Relaxed structures: Pb on InAlAs2(001)

The contact is strained to fit the semiconductor's face, in one or more orientations, and the learned potential PET-MAD chose the terminations. DFT then relaxed each cell, with the semiconductor's middle held.

A periodic cell with two interfaces (Al12As27In12Pb21), relaxed in r2SCAN:
72
Lattice="4.1556 4.1556 0 -8.3112 4.1556 0 3.7354 -0.9127 38.5487" pbc="T T T"
As -6.233 4.156 0
As -2.078 4.156 0
As 2.078 4.156 0
In -2.078 2.078 1.603
In 2.078 2.078 1.603
In -2.078 6.233 1.603
As 0 2.078 3.206
As -4.156 6.233 3.206
As 0 6.233 3.206
Al -4.156 4.156 4.554
Al 0 4.156 4.554
Al 4.156 4.156 4.554
As -2.072 4.148 5.903
As -6.234 4.154 5.893
As 2.072 4.158 5.903
In -2.079 2.074 7.522
In 2.05 2.072 7.5
In -2.055 6.234 7.499
As -0.008 2.032 9.127
As -4.157 6.228 9.056
As 0.003 6.269 9.126
Al -0.006 4.151 10.424
Al 4.163 4.078 10.479
Al -4.167 4.22 10.477
As -6.234 4.147 11.846
As 2.054 4.072 11.774
As -2.064 4.225 11.779
Pb 1.255 2.048 13.537
Pb -2.062 2.065 13.523
Pb -1.275 6.25 13.548
Pb 2.535 1.667 16.528
Pb -2.457 6.597 16.559
Pb -3.265 3.342 16.706
Pb 3.343 4.941 16.747
Pb 0.03 4.144 16.784
Pb 1.005 0.271 19.537
Pb 1.827 3.567 19.542
Pb -0.693 6.06 19.532
Pb -1.507 2.743 19.573
Pb -3.999 5.224 19.562
Pb -5.482 3.722 22.319
Pb -2.257 4.56 22.341
Pb 1.115 5.419 22.338
Pb 0.314 2.171 22.399
Pb 3.664 2.986 22.382
Pb -0.402 4.662 25.33
Pb 3.742 4.578 25.363
Pb -4.556 4.746 25.398
As -2.471 3.203 26.605
As 1.645 3.19 26.646
As 5.858 3.188 26.625
In 1.66 1.087 28.339
In -2.49 5.244 28.332
In 1.664 5.269 28.321
As -0.42 1.179 29.944
As 3.742 1.178 29.945
As -0.412 5.339 29.94
Al -4.572 3.257 31.296
Al -0.414 3.259 31.292
Al 3.738 3.257 31.294
As -2.492 3.244 32.642
As 1.661 3.244 32.643
As 5.816 3.245 32.643
In 1.658 1.165 34.25
In -2.498 5.321 34.25
In 1.658 5.321 34.25
As -0.42 1.165 35.853
As 3.735 1.165 35.853
As -0.42 5.321 35.853
Al -4.576 3.243 37.201
Al -0.42 3.243 37.201
Al 3.735 3.243 37.201
